Relaxed surfaces of BaHf6Ta2Sb4S24 (P1)

Miller indices refer to the conventional cell with roughly a = 9.1 Å, b = 7.3 Å, c = 13.9 Å, alpha = 90.0°, beta = 90.0°, gamma = 90.0°. A slab's termination, or an adsorbate's site, needn't be the most stable one. Unless it was free, the lattice is the bulk crystal's, which may come from another functional.

A (001) slab (1 Ba, 6 Hf, 24 S, 4 Sb and 2 Ta atoms), relaxed in r2SCAN with the first 11 atoms held:
37
Lattice="7.3365 0 0 0.0305 9.2911 0 0 0 28.9998" pbc="T T F"
S 4.555 4.652 12.317
S 1.037 4.566 12.405
Sb 4.602 0.589 13.868
S 2.749 2.18 13.929
S 6.48 2.112 13.985
S 2.745 6.827 14.888
S 6.479 6.853 14.895
Sb 4.621 5.422 15.479
Ba 0.922 4.22 15.626
S 0.933 0.188 16.491
S 4.556 0.215 16.474
S 1.002 7.102 8.016
S 4.683 6.95 8.063
Sb 2.869 8.427 8.774
S 6.44 4.338 9.414
S 2.873 4.292 9.541
Hf 1.046 5.919 10.145
Ta 4.892 5.986 10.223
S 0.98 1.577 10.749
S 4.559 1.455 11.024
S 2.895 7.442 11.064
S 6.483 7.304 11.179
Ta 2.707 2.871 11.552
Hf 6.437 3.041 11.694
Hf 6.543 7.851 17.234
Hf 2.698 7.849 17.266
S 6.489 2.911 17.833
S 4.627 6.247 17.892
S 2.763 3.063 17.977
S 0.935 6.327 18.069
Hf 0.886 1.424 18.854
Hf 4.693 1.577 18.852
S 2.875 9.14 19.413
S 6.418 9.103 19.481
Sb 2.688 3.983 20.332
S 0.93 2.5 21.048
S 4.628 2.695 20.997

A (101) slab (2 Ba, 12 Hf, 48 S, 8 Sb and 4 Ta atoms), relaxed in r2SCAN with the first 41 atoms held:
74
Lattice="7.3365 0 0 0.1195 16.5617 0 0 0 32.9441" pbc="T T F"
S 6.48 4.484 12.125
S 2.749 4.568 12.152
S 4.707 12.049 12.754
S 0.999 12.165 12.823
S 2.945 15.252 13.147
S 6.485 15.226 13.165
S 1.037 7.139 13.335
Hf 1.003 9.77 13.262
S 4.555 7.26 13.36
Ta 4.831 9.761 13.391
Hf 0.86 0.074 14.182
Hf 4.669 0.161 14.3
Sb 2.872 12.59 14.291
Ba 0.922 4.242 14.785
S 2.908 9.985 14.946
S 6.469 1.686 14.955
S 6.476 9.747 14.982
S 2.73 1.59 15.135
Sb 4.621 5.016 15.717
S 1.027 15.185 16.165
S 4.723 15.32 16.287
S 2.745 6.272 16.58
S 6.479 6.281 16.606
Sb 2.795 16.455 17.227
S 4.619 3.427 17.722
S 1.002 11.884 17.736
S 4.584 11.612 17.778
S 0.929 3.326 17.885
Sb 4.632 8.781 18.597
Hf 2.687 4.837 18.668
Hf 6.528 4.849 18.712
Ta 2.725 11.92 19.231
S 2.9 14.395 19.346
S 6.465 14.521 19.357
Hf 6.456 11.961 19.482
S 0.963 6.358 19.677
S 4.586 6.386 19.691
S 6.51 9.505 19.942
S 2.779 9.59 19.969
S 4.618 0.508 20.571
S 0.91 0.625 20.64
Sb 4.635 0.299 8.017
S 2.728 1.491 8.896
S 6.447 1.568 9.001
S 4.728 15.094 9.804
S 0.968 6.879 9.923
S 4.558 6.574 9.963
S 1.003 14.986 10.034
Sb 4.593 3.681 10.787
Hf 2.759 16.44 10.788
Hf 6.644 16.481 10.873
Ta 2.71 6.927 11.409
S 6.422 9.501 11.545
Hf 6.438 6.915 11.638
S 2.874 9.358 11.565
S 0.957 1.37 11.957
S 4.532 1.371 11.959
S 6.397 3.69 21.044
S 2.866 3.762 21.025
Hf 1.055 14.794 21.071
S 1.062 12.145 21.201
S 4.592 12.279 21.184
Ta 4.891 14.745 21.17
Hf 0.885 5.089 21.962
Sb 2.795 0.97 22.106
Hf 4.719 5.211 22.09
Ba 0.922 9.183 22.292
S 6.523 6.734 22.825
S 6.509 14.755 22.794
S 2.931 15.003 22.78
S 2.765 6.682 23.024
S 0.935 3.68 24.019
S 4.653 3.872 24.168
Sb 2.691 5.016 24.939

A (102) slab (2 Ba, 12 Hf, 48 S, 8 Sb and 4 Ta atoms), relaxed in r2SCAN with the first 37 atoms held:
74
Lattice="7.3365 0 0 0.1499 22.9552 0 0 0 30.6842" pbc="T T F"
Ba 1.041 20.34 13.367
S 0.972 5.576 13.54
S 4.554 5.333 13.672
S 6.485 14.544 13.744
S 2.945 14.563 13.718
Sb 4.74 21.386 13.98
S 2.87 8.484 14.198
S 6.434 8.606 14.166
Hf 0.979 16.216 14.219
Hf 4.789 16.338 14.301
S 4.707 11.417 14.439
S 6.589 17.995 14.397
S 2.865 22.86 14.364
S 6.598 22.877 14.385
S 0.999 11.55 14.465
S 2.85 17.966 14.6
Ta 2.694 6.118 14.933
Hf 6.425 6.242 15.155
Sb 4.602 2.951 15.406
Hf 1.003 9.447 15.693
Sb 2.872 12.45 15.7
Ta 4.831 9.483 15.817
S 6.48 4.09 16.424
S 2.749 4.178 16.42
S 4.738 20.574 16.406
S 4.555 7.121 16.64
S 1.027 15.527 16.579
S 4.723 15.695 16.648
S 1.049 20.535 16.594
S 1.037 6.999 16.658
Hf 2.807 22.221 16.816
Hf 6.647 22.248 16.853
Sb 2.795 17.083 17.144
S 0.933 1.04 17.247
S 2.908 10.223 17.203
S 4.556 1.071 17.25
S 6.476 10.011 17.318
S 1.076 21.186 7.959
S 4.655 20.918 8.087
Sb 4.75 14.38 8.334
S 6.39 1.232 8.563
S 2.829 1.127 8.655
S 2.834 15.778 8.777
S 6.55 15.913 8.86
S 4.628 4.118 9.051
S 0.935 4.268 9.11
Ta 2.822 21.718 9.354
Hf 6.548 21.752 9.571
Sb 4.686 18.446 9.826
Hf 0.995 2.043 10.12
Ta 4.842 2.039 10.188
Sb 2.811 4.877 10.49
S 4.724 13.289 10.598
S 6.571 19.643 10.842
S 2.863 19.782 10.841
S 0.989 13.257 10.866
Hf 2.749 14.873 11.101
S 1.117 22.568 11.086
S 4.671 22.672 11.079
Hf 6.637 14.951 11.171
S 1.073 16.679 11.683
S 4.635 16.676 11.694
S 6.417 2.535 11.766
S 2.838 2.726 11.756
Ba 0.876 4.572 18.759
S 6.528 21.893 19.417
S 2.993 21.978 19.362
Hf 0.887 0.565 19.854
Hf 4.678 0.721 19.928
S 6.5 2.405 20.039
S 2.742 2.45 20.255
S 0.914 0.01 22.261
S 4.637 0.248 22.334
Sb 2.669 1.585 22.641

A (100) slab (2 Ba, 12 Hf, 48 S, 8 Sb and 4 Ta atoms), relaxed in r2SCAN with the first 51 atoms held:
74
Lattice="7.3365 0 0 0.089 13.9386 0 0 0 37.5464" pbc="T T F"
Sb 4.59 2.573 12.693
Hf 0.973 7.885 13.326
Ta 4.801 7.806 13.428
S 4.588 0.132 13.461
S 0.988 13.896 13.54
S 2.715 3.128 14.111
S 6.448 3.121 14.138
S 4.677 10.057 14.183
S 0.969 10.114 14.306
S 6.445 6.901 14.737
S 2.878 7.119 14.842
Hf 2.657 0.769 15.035
Hf 6.497 0.755 15.079
Sb 2.842 9.643 15.76
S 2.915 12.489 16.306
S 6.454 12.456 16.306
S 0.933 1.462 16.724
S 4.556 1.478 16.751
Sb 4.602 4.075 17.188
Hf 0.949 13.054 17.938
S 4.554 6.877 18.098
Hf 4.758 13.06 18.085
S 0.972 7.126 18.217
S 6.48 3.92 18.708
S 2.749 3.975 18.778
S 0.996 10.74 18.767
S 4.693 10.783 18.943
S 6.469 0.016 19.482
Ta 2.694 6.318 19.474
S 2.819 13.774 19.578
Hf 6.425 6.211 19.705
Sb 2.765 11.196 20.358
Ba 0.922 2.228 20.775
S 2.87 8.302 20.957
S 6.434 8.4 21.037
S 1.037 5.439 21.2
S 4.555 5.526 21.289
Sb 4.621 2.346 21.981
Hf 1.003 7.658 22.614
Ta 4.831 7.579 22.716
S 4.708 13.844 22.75
S 1.019 13.669 22.828
S 2.745 2.902 23.4
S 6.479 2.895 23.426
S 4.707 9.83 23.472
S 0.999 9.888 23.594
S 6.476 6.675 24.025
S 2.908 6.892 24.13
Hf 2.687 0.542 24.324
Hf 6.528 0.528 24.367
Sb 2.872 9.417 25.048
Sb 4.538 4.474 8.136
S 4.51 6.869 8.78
S 0.957 7.114 8.969
S 6.474 3.942 9.472
S 2.716 3.992 9.626
Hf 6.445 6.312 10.459
Ta 2.589 6.407 10.466
S 2.847 8.464 11.62
Ba 0.887 2.428 11.676
S 6.405 8.541 11.678
S 0.955 5.555 12.059
S 4.538 5.648 12.053
S 6.542 12.156 25.448
S 2.898 12.174 25.466
S 4.592 1.133 26.004
S 0.966 1.17 26.048
Hf 0.95 12.754 27.171
Hf 4.812 12.838 27.161
S 1.04 10.303 27.751
S 4.747 10.338 27.752
S 6.564 13.413 28.739
S 2.87 13.239 28.85
Sb 2.902 10.763 29.225

A (100) slab (2 Ba, 12 Hf, 48 S, 8 Sb and 4 Ta atoms), relaxed in r2SCAN with the first 51 atoms held:
74
Lattice="7.3365 0 0 0.089 13.9386 0 0 0 37.4435" pbc="T T F"
Sb 4.602 4.075 12.395
Hf 0.949 13.054 13.145
S 4.554 6.877 13.305
Hf 4.758 13.06 13.292
S 0.972 7.126 13.424
S 6.48 3.92 13.916
S 2.749 3.975 13.985
S 0.996 10.74 13.974
S 4.693 10.783 14.151
S 6.469 0.016 14.689
Ta 2.694 6.318 14.681
S 2.819 13.774 14.785
Hf 6.425 6.211 14.912
Sb 2.765 11.196 15.565
Ba 0.922 2.228 15.982
S 2.87 8.302 16.164
S 6.434 8.4 16.244
S 1.037 5.439 16.407
S 4.555 5.526 16.496
Sb 4.621 2.346 17.188
Hf 1.003 7.658 17.821
Ta 4.831 7.579 17.923
S 1.019 13.669 18.035
S 4.708 13.844 17.957
S 2.745 2.902 18.607
S 6.479 2.895 18.633
S 4.707 9.83 18.679
S 0.999 9.888 18.802
S 6.476 6.675 19.232
S 2.908 6.892 19.337
Hf 2.687 0.542 19.531
Hf 6.528 0.528 19.574
Sb 2.872 9.417 20.255
S 6.485 12.23 20.801
S 2.945 12.262 20.801
S 0.963 1.235 21.219
S 4.586 1.251 21.246
Sb 4.632 3.848 21.684
Hf 0.979 12.827 22.433
S 4.584 6.651 22.593
Hf 4.789 12.833 22.581
S 1.002 6.9 22.712
S 6.51 3.693 23.204
S 2.779 3.748 23.273
S 1.027 10.514 23.262
S 4.723 10.556 23.439
Ta 2.725 6.091 23.97
S 6.589 13.728 23.978
S 2.85 13.547 24.073
Hf 6.456 5.984 24.2
Sb 2.795 10.97 24.853
Sb 4.572 3.013 8.373
S 4.588 0.533 8.7
S 0.898 0.332 8.807
S 2.725 3.42 9.855
S 6.433 3.43 9.864
Hf 2.637 0.908 10.385
Hf 6.521 0.954 10.385
S 6.458 12.547 11.485
S 2.909 12.607 11.521
S 0.917 1.532 12.116
S 4.563 1.518 12.109
Ba 0.945 2.026 24.921
S 2.877 8.093 25.456
S 6.509 8.204 25.486
S 1.057 5.186 25.732
S 4.577 5.315 25.79
Hf 0.982 7.43 27.118
Ta 4.885 7.382 27.07
S 4.707 9.645 27.931
S 1.003 9.668 28.162
S 6.474 6.475 28.5
S 2.932 6.651 28.651
Sb 2.927 9.007 29.442

A (10-1) slab (2 Ba, 12 Hf, 48 S, 8 Sb and 4 Ta atoms), relaxed in r2SCAN with the first 41 atoms held:
74
Lattice="7.3365 0 0 0.0586 16.9389 0 0 0 32.9452" pbc="T T F"
S 2.715 3.926 12.451
S 6.448 3.906 12.469
S 0.966 13.021 12.875
S 4.662 12.96 13.046
S 2.839 9.782 13.369
S 6.404 9.82 13.49
Hf 0.918 15.41 13.451
Hf 4.728 15.335 13.577
S 0.933 1.1 13.722
S 4.556 1.098 13.753
Ta 4.801 8.212 14.444
Hf 0.973 8.334 14.403
Sb 2.734 12.53 14.456
S 6.445 6.738 15.043
S 2.878 6.863 15.25
S 2.789 15.114 15.217
S 6.528 15.317 15.236
Sb 4.602 3.03 15.543
S 4.677 9.68 16.31
S 0.969 9.661 16.445
S 6.48 2.067 16.73
S 2.749 2.075 16.818
Sb 2.842 8.47 17.402
Ba 0.98 16.458 17.53
S 4.554 4.875 17.841
S 0.988 13.244 17.878
S 4.678 13.433 17.908
S 0.972 5.018 18.076
Sb 4.679 15.895 18.603
Ta 2.694 3.653 18.685
Hf 6.425 3.436 18.819
S 6.454 10.523 19.401
S 2.915 10.55 19.419
S 1.037 1.971 19.646
Hf 2.746 13.102 19.573
Hf 6.586 13.067 19.602
S 4.555 1.995 19.768
S 2.804 15.582 20.094
S 6.537 15.562 20.112
S 0.996 7.739 20.518
S 4.693 7.678 20.689
Sb 4.559 8.496 8.24
S 6.482 7.308 9.059
S 2.695 7.276 9.169
Ba 0.896 4.72 10.077
S 4.506 10.124 10.123
S 0.899 1.644 10.216
S 4.593 1.816 10.251
S 0.942 10.226 10.439
Sb 4.58 4.258 11
Hf 6.397 8.703 11.218
Ta 2.56 8.792 11.18
S 6.427 15.81 11.718
S 2.881 15.829 11.762
Hf 2.676 1.322 11.941
Hf 6.498 1.367 11.965
S 0.962 7.174 12.04
S 4.525 7.243 12.097
S 2.865 4.468 21.008
S 6.453 4.573 21.131
Hf 0.911 10.162 21.162
Hf 4.767 10.198 21.265
S 4.645 12.74 21.323
S 1.02 12.77 21.367
Hf 1.035 3.037 22.034
Ta 4.9 2.986 22.017
Sb 2.791 7.419 22.129
S 6.473 1.461 22.639
S 2.906 1.497 22.852
S 2.803 9.847 22.887
S 6.556 9.998 22.885
S 4.694 4.348 23.981
S 0.995 4.286 24.141
Sb 2.888 2.988 24.856

A (201) slab (3 Ba, 18 Hf, 72 S, 12 Sb and 6 Ta atoms), relaxed in r2SCAN with the first 76 atoms held:
111
Lattice="7.3365 0 0 0.2085 29.1688 0 0 0 34.2097" pbc="T T F"
Sb 4.71 17.182 12.338
S 3.034 27.733 12.606
S 6.574 27.702 12.616
Ta 2.694 6.936 13.136
S 6.48 4.419 13.173
S 2.749 4.493 13.222
Hf 6.425 6.908 13.388
S 2.834 18.161 13.506
S 6.568 18.162 13.533
S 4.708 15.114 13.844
S 2.87 9.289 13.909
S 6.434 9.408 13.954
S 1.019 14.973 13.974
Hf 1.068 28.788 13.973
Hf 4.878 28.84 14.111
S 6.469 0.965 15.15
S 1.037 6.653 15.051
S 4.555 6.763 15.108
Hf 2.776 16.218 15.133
Hf 6.617 16.219 15.179
S 2.73 0.824 15.298
S 1.116 26.859 15.495
S 4.812 26.956 15.649
Ba 0.922 3.473 15.671
Hf 1.003 9.207 15.685
Ta 4.831 9.164 15.807
S 4.707 11.538 15.807
S 0.999 11.632 15.905
Sb 4.721 20.037 16.122
S 4.673 22.984 16.091
S 1.091 23.258 16.125
S 1.052 17.413 16.513
S 4.675 17.436 16.534
Sb 4.621 3.969 16.777
Sb 2.884 27.798 16.859
S 2.945 14.52 17.044
S 6.485 14.489 17.054
S 6.476 8.724 17.336
S 2.908 8.963 17.366
Sb 2.872 11.649 17.433
S 6.599 20.375 17.612
Ta 2.814 22.892 17.574
S 2.868 20.449 17.66
Hf 6.545 22.864 17.827
S 2.745 4.948 17.945
S 6.479 4.949 17.972
S 4.619 1.901 18.282
S 2.989 25.245 18.348
S 0.929 1.76 18.413
Hf 0.979 15.575 18.412
S 6.554 25.364 18.392
Hf 4.789 15.627 18.549
S 1.156 22.609 19.49
S 4.675 22.719 19.546
Hf 2.687 3.005 19.572
Hf 6.528 3.006 19.617
S 6.589 16.921 19.588
S 2.85 16.78 19.736
S 1.027 13.646 19.934
S 4.723 13.743 20.088
Ba 1.041 19.429 20.11
Hf 1.123 25.162 20.124
Ta 4.951 25.12 20.246
S 4.827 27.494 20.245
S 1.119 27.588 20.343
S 4.584 9.771 20.53
Sb 4.632 6.824 20.56
S 1.002 10.045 20.563
S 0.963 4.2 20.952
S 4.586 4.223 20.972
Sb 2.795 14.585 21.297
S 2.856 1.307 21.483
S 6.396 1.276 21.493
S 6.595 24.679 21.775
S 3.028 24.919 21.805
Sb 2.992 27.604 21.871
Sb 4.575 1.616 8.183
S 4.803 28.561 9.337
S 2.728 2.494 9.438
S 6.436 2.516 9.443
S 1.103 28.405 9.508
Hf 2.641 0.306 10.793
Hf 6.521 0.371 10.77
Sb 4.604 4.015 11.651
S 4.555 7.017 11.662
S 0.955 7.304 11.699
S 0.925 1.51 12.197
S 4.559 1.5 12.204
S 6.543 7.198 21.972
Ta 2.745 9.73 22.022
S 2.827 7.265 22.126
Hf 6.47 9.685 22.234
Hf 0.882 2.342 22.782
S 2.883 12.048 22.827
S 6.516 12.178 22.816
Hf 4.712 2.421 22.931
S 1.056 9.371 23.964
S 4.597 9.505 23.977
S 6.514 3.674 24.072
S 2.76 3.575 24.236
Ba 0.902 6.179 24.157
S 0.929 0.414 24.36
S 4.648 0.555 24.549
Hf 0.987 11.925 24.612
Ta 4.894 11.863 24.576
S 4.714 14.275 24.726
S 1.014 14.367 24.947
Sb 2.689 1.441 25.614
S 6.481 11.424 26.215
S 2.941 11.629 26.302
Sb 2.94 14.115 26.362
